Relaxed structures: R-3 Mo3Te4(10-11) on P42/nmc ZrO2(001)

1 cell of Mo3Te4(10-11) on 4 of ZrO2(001), with [01-1-1] along [100]; the film is strained by +3.4% and −1.0% in the plane and −0.1% along its normal. The learned potential PET-MAD placed the film on the substrate, for up to three pairs of terminations. DFT then relaxed up to 6 Å on each side of the interface, with the rest of the substrate held and the rest of the film rigid, and the same atoms of each slab alone.

The interface (12 Mo, 56 O, 16 Te and 28 Zr atoms), relaxed in r2SCAN+rVV10:
112
Lattice="7.1917 0 0 0 7.1917 0 0 0 44.8" pbc="T T F"
O 1.779 0.008 6.598
O 5.375 0.008 6.598
O 1.779 3.603 6.598
O 5.375 3.603 6.598
Zr 1.781 1.804 7.546
Zr 5.377 1.804 7.546
Zr 1.781 5.4 7.546
Zr 5.377 5.4 7.546
O 3.58 1.808 8.483
O 7.176 1.808 8.483
O 3.58 5.404 8.483
O 7.176 5.404 8.483
O 1.781 0.009 9.216
O 5.377 0.009 9.216
O 1.781 3.605 9.216
O 5.377 3.605 9.216
Zr 3.577 0.001 10.186
Zr 7.173 0.001 10.186
Zr 3.577 3.597 10.186
Zr 7.173 3.597 10.186
O 3.589 1.799 11.191
O 7.185 1.799 11.191
O 3.589 5.395 11.191
O 7.185 5.395 11.191
O 1.796 0 11.796
O 5.392 0 11.796
O 1.796 3.596 11.796
O 5.392 3.596 11.796
Zr 1.798 1.798 12.805
Zr 5.394 1.798 12.805
Zr 1.798 5.394 12.805
Zr 5.394 5.394 12.805
O 0 1.798 13.846
O 3.596 1.798 13.846
O 0 5.394 13.846
O 3.596 5.394 13.846
O 1.798 0 14.365
O 5.394 0 14.365
O 1.798 3.596 14.365
O 5.394 3.596 14.365
Zr 0 0 15.406
Zr 3.596 0 15.406
Zr 0 3.596 15.406
Zr 3.596 3.596 15.406
O 0 1.798 16.447
O 3.596 1.798 16.447
O 0 5.394 16.447
O 3.596 5.394 16.447
O 1.798 0 16.965
O 5.394 0 16.965
O 1.798 3.596 16.965
O 5.394 3.596 16.965
Zr 1.798 1.798 18.006
Zr 5.394 1.798 18.006
Zr 1.798 5.394 18.006
Zr 5.394 5.394 18.006
O 7.183 1.741 19
O 3.595 1.837 19.025
O 3.596 5.347 19.004
O 0.003 5.423 19.052
O 1.812 0.01 19.578
O 1.753 3.586 19.644
O 5.414 3.609 19.609
O 5.352 7.18 19.642
Zr 0.018 0.03 20.572
Zr 3.613 3.629 20.57
Zr 3.574 0.028 20.664
Zr 7.175 3.661 20.679
O 7.06 1.81 21.546
O 3.287 5.382 21.534
O 3.514 1.867 21.593
O 6.982 5.471 21.67
O 1.664 0.038 22.241
O 5.082 0.001 22.413
O 1.476 3.636 22.421
O 5.238 3.665 22.364
Zr 1.387 1.79 23.247
Zr 1.822 5.45 23.236
Zr 4.956 1.845 23.301
Zr 5.449 5.443 23.366
O 3.553 5.44 24.129
O 6.849 1.641 24.151
O 3.158 1.8 24.199
O 0.062 5.713 24.36
Te 5.484 3.401 25.937
Te 4.614 7.183 26.44
Mo 6.889 5.672 26.584
Te 2.08 4.286 26.779
Te 1.054 0.775 27.382
Mo 4.659 4.901 27.997
Mo 7.02 3.428 28.169
Mo 5.98 7.095 28.773
Mo 1.081 5.683 28.978
Te 4.725 2.528 29.426
Te 3.721 6.259 30.184
Mo 6.106 4.826 30.256
Te 1.255 3.389 30.464
Te 0.145 7.172 31.145
Te 5.515 3.773 32.83
Te 4.339 0.384 33.471
Mo 6.683 6.171 33.721
Te 1.866 4.798 33.832
Te 0.874 1.223 34.68
Mo 4.488 5.259 34.935
Mo 6.851 3.83 35.214
Mo 5.698 0.277 35.826
Mo 0.813 6.055 36.131
Te 4.457 2.872 36.405
Mo 5.831 5.112 37.26
Te 3.449 6.508 37.263
Te 0.952 3.716 37.619
Te 6.928 0.216 38.263

The strained slab of R-3 Mo3Te4(10-11) alone (12 Mo and 16 Te atoms), relaxed in r2SCAN+rVV10:
28
Lattice="7.1917 0 0 0 7.1917 0 0 0 25.6" pbc="T T F"
Te 5.765 3.614 6.519
Te 4.664 0.107 7.172
Te 2.107 4.519 7.541
Mo 6.936 5.881 7.509
Te 1.084 0.947 8.331
Mo 4.729 4.977 8.686
Mo 7.048 3.563 8.934
Mo 5.924 0.007 9.587
Mo 1.082 5.8 9.833
Te 4.728 2.62 10.097
Te 3.703 6.266 10.943
Mo 6.079 4.889 11.06
Te 1.235 3.491 11.29
Te 0.083 0.071 11.95
Te 5.453 3.864 13.635
Te 4.277 0.475 14.276
Mo 6.621 6.262 14.525
Te 1.804 4.889 14.636
Te 0.812 1.315 15.484
Mo 4.426 5.351 15.739
Mo 6.789 3.921 16.018
Mo 5.636 0.368 16.63
Mo 0.751 6.146 16.935
Te 4.395 2.963 17.209
Mo 5.769 5.203 18.064
Te 3.387 6.599 18.067
Te 0.89 3.807 18.423
Te 6.865 0.307 19.067
